Relaxed crystal structures

LiAlO2 (P41212), relaxed in PBEsol:
{"group": "P4_12_12", "cell": {"a": 5.171, "c": 6.258}, "sites": [["Li", "4a", 0.8135, 0.8135, 0], ["Al", "4a", 0.1758, 0.1758, 0], ["O", "8b", 0.3349, 0.2926, 0.7706]]}

LiAsO3 (Fddd), relaxed in r2SCAN:
{"group": "Fddd", "origin": 2, "cell": {"a": 5.863, "b": 7.634, "c": 17.062}, "sites": [["Li", "16g", 0.125, 0.125, 0.0519], ["As", "16g", 0.125, 0.125, 0.7068], ["O", "16e", 0.8282, 0.125, 0.125], ["O", "32h", 0.6351, 0.3631, 0.0273]]}

Na7Li5O6 (C2), relaxed in r2SCAN:
{"group": "C2", "cell": {"a": 5.185, "b": 15.538, "c": 5.168, "beta": 92.3}, "sites": [["Li", "2a", 0, 0.008, 0], ["Li", "2a", 0, 0.16, 0], ["Li", "2a", 0, 0.3178, 0], ["Li", "2a", 0, 0.4743, 0], ["Na", "2a", 0, 0.6515, 0], ["Na", "2a", 0, 0.8289, 0], ["Li", "2b", 0, 0.1629, 0.5], ["Na", "2b", 0, -0.0048, 0.5], ["Na", "2b", 0, 0.3291, 0.5], ["Na", "2b", 0, 0.4974, 0.5], ["Na", "2b", 0, 0.6607, 0.5], ["Na", "2b", 0, 0.826, 0.5], ["O", "4c", 0.218, 0.0793, 0.2374], ["O", "4c", 0.2193, 0.2389, 0.7595], ["O", "4c", 0.2324, 0.412, 0.2233]]}
